Relaxed structures from a DFT study of these cases:
- a 2-atom Au cluster on bare AlN(10-10)
- a single Au adatom on bare AlN(10-10)
- a 3-atom Au cluster on bare AlN(10-10)
- a 4-atom Au cluster on bare AlN(10-10)

They can include metastable forms and reference structures, such as a clean host or a free molecule. Learned potentials proposed many of the starting structures, and made any amorphous part.

A slab (Al48AuN48, net moment 1 μB), relaxed in r2SCAN+rVV10 with the first 48 atoms held:
97
Lattice="10.556 0 0 -4.6852 8.7729 0 0 0 27.4" pbc="T T F"
N 8.3 0.931 2
N 0.482 2.393 2
N 3.22 3.856 2
N 5.958 5.318 2
N -1.861 6.78 2
N 0.877 8.242 2
Al 1.306 0.851 2.201
Al 4.044 2.313 2.201
Al 6.782 3.775 2.201
Al -1.037 5.237 2.201
Al 1.701 6.699 2.201
Al 4.439 8.161 2.201
Al 6.656 0.716 2.763
N 3.024 0.928 2.84
Al -1.162 2.178 2.763
N 5.762 2.39 2.84
Al 1.576 3.64 2.763
N -2.057 3.853 2.84
Al 4.313 5.102 2.763
N 0.681 5.315 2.84
Al -3.505 6.564 2.763
N 3.419 6.777 2.84
Al -0.767 8.026 2.763
N -4.399 8.239 2.84
N 6.92 0.221 4.64
N -0.898 1.683 4.64
N 1.84 3.146 4.64
N 4.577 4.608 4.64
N -3.241 6.07 4.64
N -0.503 7.532 4.64
Al -0.01 0.019 4.68
Al 2.728 1.482 4.68
Al 5.466 2.944 4.68
Al -2.352 4.406 4.68
Al 0.386 5.868 4.68
Al 3.124 7.33 4.68
Al 5.277 0.003 5.512
N 1.644 0.218 5.535
Al 8.015 1.465 5.512
N 4.381 1.681 5.535
Al 0.197 2.927 5.512
N 7.119 3.143 5.535
Al 2.935 4.389 5.512
N -0.699 4.605 5.535
Al 5.672 5.852 5.512
N 2.039 6.067 5.535
Al -2.146 7.314 5.512
N 4.776 7.529 5.535
Al 1.369 0.733 7.344
N 8.286 0.948 7.325
Al 4.109 2.196 7.347
N 0.472 2.412 7.323
Al 6.844 3.662 7.346
N 3.214 3.876 7.325
Al -0.978 5.127 7.34
N 5.954 5.341 7.324
Al 1.76 6.584 7.346
N -1.87 6.798 7.315
Al 4.5 8.042 7.347
N 0.859 8.258 7.324
Al 6.631 0.745 8.18
N 3.007 0.96 8.213
Al 9.378 2.202 8.174
N 5.753 2.416 8.219
Al 1.564 3.667 8.174
N -2.058 3.874 8.224
Al 4.303 5.139 8.18
N 0.664 5.327 8.224
Al -3.514 6.614 8.192
N 3.402 6.798 8.219
Al -0.803 8.062 8.192
N -4.416 8.27 8.213
N 6.928 0.191 10.022
N 9.67 1.656 10.02
N 1.855 3.12 10.02
N 4.598 4.584 10.023
N -3.226 6.058 9.999
N -0.501 7.513 9.999
Al 2.749 1.422 10.094
Al 5.484 2.905 10.098
Al 8.181 4.378 10.064
Al 0.422 5.872 10.065
Al 3.146 7.293 10.098
Al -4.657 8.742 10.094
Al 5.205 0.107 10.663
Al 7.951 1.569 10.657
Al 0.163 2.99 10.669
Al 2.883 4.501 10.657
Al 5.626 5.97 10.663
N 1.657 0.194 10.859
N 4.393 1.659 10.855
N 7.137 3.119 10.86
N -0.681 4.57 10.871
N 2.049 6.039 10.86
Al -2.183 7.384 10.868
N 4.788 7.508 10.855
Au -1.33 5.785 12.595

A slab (Al48AuN48, net moment 1 μB), relaxed in PBEsol with the first 48 atoms held:
97
Lattice="10.556 0 0 -4.6852 8.7729 0 0 0 27.4" pbc="T T F"
N 8.3 0.931 2
N 0.482 2.393 2
N 3.22 3.856 2
N 5.958 5.318 2
N -1.861 6.78 2
N 0.877 8.242 2
Al 1.306 0.851 2.201
Al 4.044 2.313 2.201
Al 6.782 3.775 2.201
Al -1.037 5.237 2.201
Al 1.701 6.699 2.201
Al 4.439 8.161 2.201
Al 6.656 0.716 2.763
N 3.024 0.928 2.84
Al -1.162 2.178 2.763
N 5.762 2.39 2.84
Al 1.576 3.64 2.763
N -2.057 3.853 2.84
Al 4.313 5.102 2.763
N 0.681 5.315 2.84
Al -3.505 6.564 2.763
N 3.419 6.777 2.84
Al -0.767 8.026 2.763
N -4.399 8.239 2.84
N 6.92 0.221 4.64
N -0.898 1.683 4.64
N 1.84 3.146 4.64
N 4.577 4.608 4.64
N -3.241 6.07 4.64
N -0.503 7.532 4.64
Al -0.01 0.019 4.68
Al 2.728 1.482 4.68
Al 5.466 2.944 4.68
Al -2.352 4.406 4.68
Al 0.386 5.868 4.68
Al 3.124 7.33 4.68
Al 5.277 0.003 5.512
N 1.644 0.218 5.535
Al 8.015 1.465 5.512
N 4.381 1.681 5.535
Al 0.197 2.927 5.512
N 7.119 3.143 5.535
Al 2.935 4.389 5.512
N -0.699 4.605 5.535
Al 5.672 5.852 5.512
N 2.039 6.067 5.535
Al -2.146 7.314 5.512
N 4.776 7.529 5.535
Al 1.369 0.733 7.35
N 8.285 0.949 7.33
N 0.472 2.413 7.327
N 3.214 3.878 7.33
Al -0.977 5.126 7.347
N 5.955 5.343 7.329
N -1.871 6.799 7.319
N 0.858 8.258 7.329
Al 4.109 2.196 7.352
Al 6.846 3.661 7.353
Al 1.76 6.583 7.352
Al 4.5 8.041 7.352
Al 6.631 0.743 8.192
N 3.007 0.962 8.225
Al 9.379 2.201 8.186
N 5.752 2.418 8.233
Al 1.564 3.666 8.186
N -2.058 3.876 8.24
Al 4.305 5.138 8.192
N 0.663 5.329 8.24
Al -3.513 6.613 8.203
N 3.401 6.8 8.233
Al -0.803 8.061 8.203
N -4.418 8.272 8.225
N 6.928 0.188 10.036
N 9.67 1.651 10.031
N 1.86 3.118 10.031
N 4.601 4.583 10.036
N -3.222 6.061 10.013
N -0.506 7.512 10.013
Al 2.753 1.419 10.108
Al 5.486 2.901 10.114
Al 8.183 4.377 10.085
Al 0.422 5.869 10.085
Al 3.147 7.29 10.114
Al -4.656 8.737 10.108
Al 5.203 0.106 10.682
Al 7.949 1.57 10.672
Al 0.167 2.983 10.687
Al 2.884 4.503 10.672
Al 5.628 5.971 10.682
N 1.652 0.203 10.892
N 4.39 1.664 10.89
N 7.133 3.124 10.896
N -0.678 4.566 10.905
N 2.046 6.045 10.896
Al -2.185 7.387 10.893
N 4.785 7.513 10.89
Au -1.329 5.783 12.604

A slab (Al48AuN48, net moment 1 μB), relaxed in rev-vdW-DF2 with the first 48 atoms held:
97
Lattice="10.556 0 0 -4.6852 8.7729 0 0 0 27.4" pbc="T T F"
N 8.3 0.931 2
N 0.482 2.393 2
N 3.22 3.856 2
N 5.958 5.318 2
N -1.861 6.78 2
N 0.877 8.242 2
Al 1.306 0.851 2.201
Al 4.044 2.313 2.201
Al 6.782 3.775 2.201
Al -1.037 5.237 2.201
Al 1.701 6.699 2.201
Al 4.439 8.161 2.201
Al 6.656 0.716 2.763
N 3.024 0.928 2.84
Al -1.162 2.178 2.763
N 5.762 2.39 2.84
Al 1.576 3.64 2.763
N -2.057 3.853 2.84
Al 4.313 5.102 2.763
N 0.681 5.315 2.84
Al -3.505 6.564 2.763
N 3.419 6.777 2.84
Al -0.767 8.026 2.763
N -4.399 8.239 2.84
N 6.92 0.221 4.64
N -0.898 1.683 4.64
N 1.84 3.146 4.64
N 4.577 4.608 4.64
N -3.241 6.07 4.64
N -0.503 7.532 4.64
Al -0.01 0.019 4.68
Al 2.728 1.482 4.68
Al 5.466 2.944 4.68
Al -2.352 4.406 4.68
Al 0.386 5.868 4.68
Al 3.124 7.33 4.68
Al 5.277 0.003 5.512
N 1.644 0.218 5.535
Al 8.015 1.465 5.512
N 4.381 1.681 5.535
Al 0.197 2.927 5.512
N 7.119 3.143 5.535
Al 2.935 4.389 5.512
N -0.699 4.605 5.535
Al 5.672 5.852 5.512
N 2.039 6.067 5.535
Al -2.146 7.314 5.512
N 4.776 7.529 5.535
N 8.286 0.949 7.335
N 0.472 2.413 7.332
N 3.213 3.877 7.335
N 5.954 5.343 7.335
N -1.871 6.799 7.326
N 0.859 8.259 7.335
Al 1.369 0.732 7.357
Al 4.109 2.195 7.359
Al 6.844 3.66 7.358
Al -0.977 5.125 7.353
Al 1.762 6.583 7.358
Al 4.501 8.041 7.359
Al 6.632 0.743 8.204
N 3.007 0.961 8.239
Al 9.379 2.202 8.199
N 5.751 2.418 8.246
Al 1.564 3.665 8.199
Al 4.304 5.137 8.205
Al -3.513 6.611 8.216
N 3.402 6.801 8.246
Al -0.801 8.059 8.216
N -4.417 8.271 8.239
N -2.06 3.876 8.25
N 0.664 5.33 8.25
N 9.671 1.651 10.05
N 1.859 3.117 10.05
N -3.223 6.058 10.033
N -0.503 7.51 10.033
N 6.929 0.189 10.053
Al 2.752 1.42 10.128
Al 5.486 2.901 10.133
Al 8.185 4.375 10.101
N 4.6 4.582 10.053
Al 0.421 5.867 10.101
Al 3.147 7.29 10.133
Al -4.657 8.738 10.128
Al 5.208 0.1 10.718
Al 7.954 1.564 10.711
Al 0.171 2.977 10.727
Al 2.887 4.495 10.711
Al 5.63 5.963 10.718
N 1.653 0.2 10.914
N 4.392 1.661 10.91
N 7.136 3.121 10.912
N -0.678 4.566 10.921
N 2.047 6.041 10.912
Al -2.182 7.382 10.92
N 4.787 7.509 10.91
Au -1.338 5.802 12.682

A slab (Al48Au2N48), relaxed in r2SCAN+rVV10 with the first 48 atoms held:
98
Lattice="10.556 0 0 -4.6852 8.7729 0 0 0 27.4" pbc="T T F"
N 8.3 0.931 2
N 0.482 2.393 2
N 3.22 3.856 2
N 5.958 5.318 2
N -1.861 6.78 2
N 0.877 8.242 2
Al 1.306 0.851 2.201
Al 4.044 2.313 2.201
Al 6.782 3.775 2.201
Al -1.037 5.237 2.201
Al 1.701 6.699 2.201
Al 4.439 8.161 2.201
Al 6.656 0.716 2.763
N 3.024 0.928 2.84
Al -1.162 2.178 2.763
N 5.762 2.39 2.84
Al 1.576 3.64 2.763
N -2.057 3.853 2.84
Al 4.313 5.102 2.763
N 0.681 5.315 2.84
Al -3.505 6.564 2.763
N 3.419 6.777 2.84
Al -0.767 8.026 2.763
N -4.399 8.239 2.84
N 6.92 0.221 4.64
N -0.898 1.683 4.64
N 1.84 3.146 4.64
N 4.577 4.608 4.64
N -3.241 6.07 4.64
N -0.503 7.532 4.64
Al -0.01 0.019 4.68
Al 2.728 1.482 4.68
Al 5.466 2.944 4.68
Al -2.352 4.406 4.68
Al 0.386 5.868 4.68
Al 3.124 7.33 4.68
Al 5.277 0.003 5.512
N 1.644 0.218 5.535
Al 8.015 1.465 5.512
N 4.381 1.681 5.535
Al 0.197 2.927 5.512
N 7.119 3.143 5.535
Al 2.935 4.389 5.512
N -0.699 4.605 5.535
Al 5.672 5.852 5.512
N 2.039 6.067 5.535
Al -2.146 7.314 5.512
N 4.776 7.529 5.535
Al 1.372 0.736 7.342
N 8.281 0.945 7.324
Al 4.108 2.199 7.349
N 0.48 2.415 7.322
Al 6.842 3.662 7.34
N 3.217 3.884 7.335
Al -0.976 5.131 7.337
N 5.948 5.335 7.311
N -1.869 6.801 7.31
Al 4.493 8.042 7.344
N 0.856 8.253 7.334
Al 1.763 6.581 7.356
Al 6.628 0.745 8.184
N 3.011 0.956 8.217
Al -1.173 2.198 8.163
N 5.752 2.419 8.222
Al 1.566 3.673 8.181
N -2.05 3.864 8.202
Al 4.317 5.143 8.206
N 0.657 5.332 8.245
Al -3.528 6.612 8.164
N 3.406 6.799 8.234
Al -0.806 8.052 8.207
N 6.133 8.274 8.201
N -3.227 6.048 9.918
N 6.925 0.184 10.029
N 9.67 1.657 10.008
N 1.859 3.129 10.026
Al 8.187 4.374 10.018
N -0.522 7.501 10.05
Al 2.753 1.432 10.09
Al 5.484 2.916 10.103
N 4.613 4.602 10.053
Al 0.418 5.865 10.101
Al 3.149 7.286 10.112
Al -4.662 8.748 10.069
Al 7.953 1.567 10.648
Al 5.201 0.109 10.67
Al 0.167 2.979 10.676
Al 2.896 4.505 10.674
N 1.646 0.21 10.842
N 7.149 3.121 10.841
Al 5.688 5.949 10.786
Al -2.246 7.37 10.836
N 4.394 1.664 10.859
N -0.678 4.556 10.912
N 2.051 6.04 10.883
N 4.799 7.516 10.864
Au -1.77 5.472 12.507
Au 6.613 6.724 13.006

A slab (Al48Au2N48), relaxed in r2SCAN+rVV10 with the first 48 atoms held:
98
Lattice="10.556 0 0 -4.6852 8.7729 0 0 0 27.4" pbc="T T F"
N 8.3 0.931 2
N 0.482 2.393 2
N 3.22 3.856 2
N 5.958 5.318 2
N -1.861 6.78 2
N 0.877 8.242 2
Al 1.306 0.851 2.201
Al 4.044 2.313 2.201
Al 6.782 3.775 2.201
Al -1.037 5.237 2.201
Al 1.701 6.699 2.201
Al 4.439 8.161 2.201
Al 6.656 0.716 2.763
N 3.024 0.928 2.84
Al -1.162 2.178 2.763
N 5.762 2.39 2.84
Al 1.576 3.64 2.763
N -2.057 3.853 2.84
Al 4.313 5.102 2.763
N 0.681 5.315 2.84
Al -3.505 6.564 2.763
N 3.419 6.777 2.84
Al -0.767 8.026 2.763
N -4.399 8.239 2.84
N 6.92 0.221 4.64
N -0.898 1.683 4.64
N 1.84 3.146 4.64
N 4.577 4.608 4.64
N -3.241 6.07 4.64
N -0.503 7.532 4.64
Al -0.01 0.019 4.68
Al 2.728 1.482 4.68
Al 5.466 2.944 4.68
Al -2.352 4.406 4.68
Al 0.386 5.868 4.68
Al 3.124 7.33 4.68
Al 5.277 0.003 5.512
N 1.644 0.218 5.535
Al 8.015 1.465 5.512
N 4.381 1.681 5.535
Al 0.197 2.927 5.512
N 7.119 3.143 5.535
Al 2.935 4.389 5.512
N -0.699 4.605 5.535
Al 5.672 5.852 5.512
N 2.039 6.067 5.535
Al -2.146 7.314 5.512
N 4.776 7.529 5.535
Al 1.368 0.735 7.345
N 8.291 0.952 7.324
Al 4.107 2.199 7.345
N 0.472 2.412 7.321
Al 6.843 3.656 7.345
N 3.208 3.875 7.324
Al -0.975 5.122 7.341
N 5.947 5.333 7.326
Al 1.766 6.583 7.345
N -1.87 6.798 7.325
Al 4.499 8.045 7.345
N 0.87 8.26 7.326
Al 6.641 0.752 8.185
N 3.013 0.953 8.212
Al -1.176 2.211 8.185
N 5.749 2.416 8.22
Al 1.556 3.67 8.185
N -2.066 3.88 8.219
Al 4.292 5.135 8.185
N 0.663 5.338 8.219
Al 7.029 6.601 8.176
N 3.404 6.801 8.22
Al -0.785 8.065 8.176
N -4.413 8.262 8.212
N 6.935 0.2 10.028
N 9.667 1.656 10.007
N 1.857 3.123 10.007
N 4.587 4.583 10.028
N -3.227 6.048 10.021
N -0.492 7.508 10.021
Al 2.754 1.454 10.086
Al 5.484 2.909 10.098
Al 8.196 4.364 10.068
Al 0.425 5.851 10.068
Al 3.143 7.295 10.098
Al 5.871 8.756 10.085
Al 5.218 0.119 10.667
Al 7.963 1.578 10.681
Al 0.183 2.953 10.745
Al 2.87 4.495 10.681
Al 5.609 5.965 10.668
Al -2.216 7.446 10.651
N 1.646 0.214 10.836
N -0.687 4.581 10.818
N 4.393 1.66 10.854
N 7.132 3.123 10.857
N 2.048 6.045 10.857
N 4.787 7.508 10.853
Au -0.378 4.011 12.852
Au 0.125 3.081 15.098

A slab (Al48Au2N48), relaxed in r2SCAN+rVV10 with the first 48 atoms held:
98
Lattice="10.556 0 0 -4.6852 8.7729 0 0 0 27.4" pbc="T T F"
N 8.3 0.931 2
N 0.482 2.393 2
N 3.22 3.856 2
N 5.958 5.318 2
N -1.861 6.78 2
N 0.877 8.242 2
Al 1.306 0.851 2.201
Al 4.044 2.313 2.201
Al 6.782 3.775 2.201
Al -1.037 5.237 2.201
Al 1.701 6.699 2.201
Al 4.439 8.161 2.201
Al 6.656 0.716 2.763
N 3.024 0.928 2.84
Al -1.162 2.178 2.763
N 5.762 2.39 2.84
Al 1.576 3.64 2.763
N -2.057 3.853 2.84
Al 4.313 5.102 2.763
N 0.681 5.315 2.84
Al -3.505 6.564 2.763
N 3.419 6.777 2.84
Al -0.767 8.026 2.763
N -4.399 8.239 2.84
N 6.92 0.221 4.64
N -0.898 1.683 4.64
N 1.84 3.146 4.64
N 4.577 4.608 4.64
N -3.241 6.07 4.64
N -0.503 7.532 4.64
Al -0.01 0.019 4.68
Al 2.728 1.482 4.68
Al 5.466 2.944 4.68
Al -2.352 4.406 4.68
Al 0.386 5.868 4.68
Al 3.124 7.33 4.68
Al 5.277 0.003 5.512
N 1.644 0.218 5.535
Al 8.015 1.465 5.512
N 4.381 1.681 5.535
Al 0.197 2.927 5.512
N 7.119 3.143 5.535
Al 2.935 4.389 5.512
N -0.699 4.605 5.535
Al 5.672 5.852 5.512
N 2.039 6.067 5.535
Al -2.146 7.314 5.512
N 4.776 7.529 5.535
Al 1.367 0.736 7.345
N 8.29 0.952 7.324
Al 4.107 2.2 7.345
N 0.472 2.412 7.321
Al 6.843 3.657 7.344
N 3.208 3.876 7.324
Al -0.976 5.123 7.34
N 5.947 5.334 7.326
Al 1.765 6.583 7.345
N -1.871 6.799 7.325
Al 4.498 8.046 7.346
N 0.869 8.26 7.327
Al 6.64 0.751 8.186
N 3.013 0.953 8.211
Al -1.176 2.21 8.185
N 5.75 2.415 8.218
Al 1.556 3.669 8.186
N -2.065 3.879 8.217
Al 4.292 5.135 8.186
N 0.664 5.337 8.218
Al 7.029 6.601 8.177
N 3.404 6.801 8.219
Al -0.785 8.065 8.177
N 6.143 8.261 8.211
N 6.937 0.198 10.029
N 9.667 1.653 10.007
N 1.859 3.121 10.009
N 4.588 4.581 10.028
N -3.226 6.046 10.022
N -0.491 7.507 10.023
Al 2.754 1.451 10.086
Al 5.485 2.906 10.097
Al 8.196 4.362 10.065
Al 0.427 5.85 10.068
Al 3.144 7.294 10.098
Al 5.872 8.754 10.085
Al 5.22 0.117 10.669
Al 7.965 1.576 10.683
Al 0.183 2.951 10.744
Al 2.872 4.494 10.681
Al 5.61 5.963 10.668
Al -2.215 7.444 10.652
N 1.647 0.212 10.838
N -0.685 4.578 10.811
N 4.394 1.658 10.853
N 7.133 3.122 10.855
N 2.049 6.044 10.857
N 4.789 7.505 10.853
Au -0.425 4.007 12.851
Au -0.018 3.096 15.121

A slab (Al48Au2N48), relaxed in PBEsol with the first 48 atoms held:
98
Lattice="10.556 0 0 -4.6852 8.7729 0 0 0 27.4" pbc="T T F"
N 8.3 0.931 2
N 0.482 2.393 2
N 3.22 3.856 2
N 5.958 5.318 2
N -1.861 6.78 2
N 0.877 8.242 2
Al 1.306 0.851 2.201
Al 4.044 2.313 2.201
Al 6.782 3.775 2.201
Al -1.037 5.237 2.201
Al 1.701 6.699 2.201
Al 4.439 8.161 2.201
Al 6.656 0.716 2.763
N 3.024 0.928 2.84
Al -1.162 2.178 2.763
N 5.762 2.39 2.84
Al 1.576 3.64 2.763
N -2.057 3.853 2.84
Al 4.313 5.102 2.763
N 0.681 5.315 2.84
Al -3.505 6.564 2.763
N 3.419 6.777 2.84
Al -0.767 8.026 2.763
N -4.399 8.239 2.84
N 6.92 0.221 4.64
N -0.898 1.683 4.64
N 1.84 3.146 4.64
N 4.577 4.608 4.64
N -3.241 6.07 4.64
N -0.503 7.532 4.64
Al -0.01 0.019 4.68
Al 2.728 1.482 4.68
Al 5.466 2.944 4.68
Al -2.352 4.406 4.68
Al 0.386 5.868 4.68
Al 3.124 7.33 4.68
Al 5.277 0.003 5.512
N 1.644 0.218 5.535
Al 8.015 1.465 5.512
N 4.381 1.681 5.535
Al 0.197 2.927 5.512
N 7.119 3.143 5.535
Al 2.935 4.389 5.512
N -0.699 4.605 5.535
Al 5.672 5.852 5.512
N 2.039 6.067 5.535
Al -2.146 7.314 5.512
N 4.776 7.529 5.535
Al 1.373 0.735 7.348
N 8.28 0.946 7.328
N 0.48 2.416 7.326
Al 6.844 3.661 7.347
N 3.217 3.885 7.339
Al -0.975 5.13 7.344
N 5.948 5.336 7.314
N -1.869 6.802 7.313
Al 4.492 8.04 7.349
N 0.854 8.253 7.339
Al 4.109 2.198 7.354
Al 1.762 6.579 7.363
Al 6.627 0.743 8.195
N 3.011 0.957 8.229
Al -1.173 2.196 8.174
N 5.752 2.421 8.237
Al 1.566 3.673 8.192
N -2.049 3.866 8.218
Al 4.319 5.141 8.218
Al -3.528 6.613 8.171
N 3.406 6.8 8.248
Al -0.806 8.049 8.221
N 6.132 8.276 8.213
N 0.655 5.334 8.261
N -3.226 6.052 9.927
N 6.924 0.182 10.04
N 9.669 1.653 10.017
N 1.863 3.128 10.035
Al 8.19 4.375 10.039
Al 2.756 1.432 10.103
Al 5.484 2.915 10.118
N 4.616 4.603 10.066
Al 0.418 5.862 10.122
Al 3.151 7.283 10.128
N -0.528 7.499 10.067
Al -4.662 8.744 10.083
Al 5.198 0.11 10.684
Al 7.95 1.569 10.659
Al 0.171 2.972 10.694
Al 2.894 4.508 10.686
Al 5.691 5.949 10.804
N 1.64 0.224 10.876
N 4.391 1.67 10.893
N 7.145 3.127 10.876
N -0.673 4.551 10.949
N 2.049 6.047 10.918
Al -2.254 7.375 10.861
N 4.797 7.521 10.899
Au -1.783 5.456 12.507
Au 6.629 6.746 13.005

A slab (Al48Au2N48), relaxed in rev-vdW-DF2 with the first 48 atoms held:
98
Lattice="10.556 0 0 -4.6852 8.7729 0 0 0 27.4" pbc="T T F"
N 8.3 0.931 2
N 0.482 2.393 2
N 3.22 3.856 2
N 5.958 5.318 2
N -1.861 6.78 2
N 0.877 8.242 2
Al 1.306 0.851 2.201
Al 4.044 2.313 2.201
Al 6.782 3.775 2.201
Al -1.037 5.237 2.201
Al 1.701 6.699 2.201
Al 4.439 8.161 2.201
Al 6.656 0.716 2.763
N 3.024 0.928 2.84
Al -1.162 2.178 2.763
N 5.762 2.39 2.84
Al 1.576 3.64 2.763
N -2.057 3.853 2.84
Al 4.313 5.102 2.763
N 0.681 5.315 2.84
Al -3.505 6.564 2.763
N 3.419 6.777 2.84
Al -0.767 8.026 2.763
N -4.399 8.239 2.84
N 6.92 0.221 4.64
N -0.898 1.683 4.64
N 1.84 3.146 4.64
N 4.577 4.608 4.64
N -3.241 6.07 4.64
N -0.503 7.532 4.64
Al -0.01 0.019 4.68
Al 2.728 1.482 4.68
Al 5.466 2.944 4.68
Al -2.352 4.406 4.68
Al 0.386 5.868 4.68
Al 3.124 7.33 4.68
Al 5.277 0.003 5.512
N 1.644 0.218 5.535
Al 8.015 1.465 5.512
N 4.381 1.681 5.535
Al 0.197 2.927 5.512
N 7.119 3.143 5.535
Al 2.935 4.389 5.512
N -0.699 4.605 5.535
Al 5.672 5.852 5.512
N 2.039 6.067 5.535
Al -2.146 7.314 5.512
N 4.776 7.529 5.535
N 8.28 0.946 7.333
N 0.48 2.416 7.331
N 3.217 3.884 7.344
Al -0.975 5.129 7.35
N 5.948 5.337 7.322
N -1.87 6.801 7.321
N 0.855 8.254 7.344
Al 1.373 0.734 7.354
Al 4.109 2.197 7.361
Al 6.843 3.66 7.354
Al 1.763 6.579 7.367
Al 4.494 8.039 7.356
Al 6.628 0.743 8.207
N 3.012 0.956 8.242
Al -1.173 2.197 8.186
N 5.751 2.421 8.249
Al 1.567 3.672 8.204
N -2.051 3.867 8.229
Al 4.318 5.139 8.23
Al -3.526 6.609 8.191
Al -0.804 8.049 8.232
N 6.134 8.275 8.226
N 0.656 5.334 8.27
N 3.405 6.799 8.257
N 9.671 1.654 10.033
N -3.227 6.051 9.959
N 6.923 0.182 10.056
Al 2.756 1.431 10.122
Al 5.486 2.914 10.139
N 1.864 3.127 10.052
Al 8.191 4.372 10.057
N 4.617 4.603 10.085
Al 0.419 5.86 10.134
Al 3.147 7.284 10.142
N -0.525 7.498 10.083
Al -4.662 8.744 10.101
Al 5.202 0.103 10.723
Al 7.957 1.559 10.698
Al 0.177 2.964 10.729
Al 2.899 4.5 10.725
Al 5.687 5.947 10.841
N 1.643 0.218 10.895
N 4.393 1.666 10.912
N 7.149 3.12 10.893
N 2.049 6.042 10.933
Al -2.248 7.371 10.889
N 4.793 7.52 10.907
N -0.672 4.55 10.958
Au -1.75 5.46 12.578
Au 6.6 6.684 13.104

A slab (Al48Au2N48), relaxed in PBEsol with the first 48 atoms held:
98
Lattice="10.556 0 0 -4.6852 8.7729 0 0 0 27.4" pbc="T T F"
N 8.3 0.931 2
N 0.482 2.393 2
N 3.22 3.856 2
N 5.958 5.318 2
N -1.861 6.78 2
N 0.877 8.242 2
Al 1.306 0.851 2.201
Al 4.044 2.313 2.201
Al 6.782 3.775 2.201
Al -1.037 5.237 2.201
Al 1.701 6.699 2.201
Al 4.439 8.161 2.201
Al 6.656 0.716 2.763
N 3.024 0.928 2.84
Al -1.162 2.178 2.763
N 5.762 2.39 2.84
Al 1.576 3.64 2.763
N -2.057 3.853 2.84
Al 4.313 5.102 2.763
N 0.681 5.315 2.84
Al -3.505 6.564 2.763
N 3.419 6.777 2.84
Al -0.767 8.026 2.763
N -4.399 8.239 2.84
N 6.92 0.221 4.64
N -0.898 1.683 4.64
N 1.84 3.146 4.64
N 4.577 4.608 4.64
N -3.241 6.07 4.64
N -0.503 7.532 4.64
Al -0.01 0.019 4.68
Al 2.728 1.482 4.68
Al 5.466 2.944 4.68
Al -2.352 4.406 4.68
Al 0.386 5.868 4.68
Al 3.124 7.33 4.68
Al 5.277 0.003 5.512
N 1.644 0.218 5.535
Al 8.015 1.465 5.512
N 4.381 1.681 5.535
Al 0.197 2.927 5.512
N 7.119 3.143 5.535
Al 2.935 4.389 5.512
N -0.699 4.605 5.535
Al 5.672 5.852 5.512
N 2.039 6.067 5.535
Al -2.146 7.314 5.512
N 4.776 7.529 5.535
N 8.289 0.954 7.328
N 0.471 2.414 7.325
N 3.208 3.877 7.328
Al -0.975 5.122 7.346
N 5.946 5.335 7.33
N -1.871 6.8 7.329
N 0.869 8.261 7.33
Al 1.368 0.735 7.35
Al 4.108 2.199 7.351
Al 6.846 3.657 7.352
Al 1.763 6.58 7.351
Al 4.498 8.045 7.351
Al 6.641 0.749 8.198
N 3.013 0.954 8.222
Al -1.174 2.208 8.198
N 5.751 2.417 8.231
Al 1.557 3.667 8.198
N -2.063 3.881 8.235
Al 4.293 5.133 8.198
N 0.661 5.336 8.235
Al 7.03 6.599 8.189
N 3.403 6.801 8.23
Al -0.784 8.063 8.189
N 6.141 8.262 8.223
N 6.938 0.196 10.042
N 9.668 1.653 10.02
N 1.859 3.12 10.02
N 4.588 4.579 10.042
N -3.226 6.044 10.035
N -0.49 7.505 10.035
Al 2.756 1.448 10.099
Al 5.485 2.903 10.112
Al 8.198 4.359 10.087
Al 0.428 5.846 10.087
Al 3.147 7.291 10.112
Al 5.873 8.751 10.099
Al 5.218 0.119 10.684
Al 7.964 1.578 10.7
Al 2.869 4.495 10.7
Al 5.609 5.965 10.684
Al -2.217 7.447 10.666
Al 0.185 2.949 10.766
N 1.643 0.219 10.871
N 4.39 1.664 10.888
N 7.127 3.126 10.89
N -0.687 4.583 10.855
N 2.048 6.051 10.891
N 4.786 7.513 10.888
Au -0.382 4.017 12.874
Au 0.081 3.162 15.151
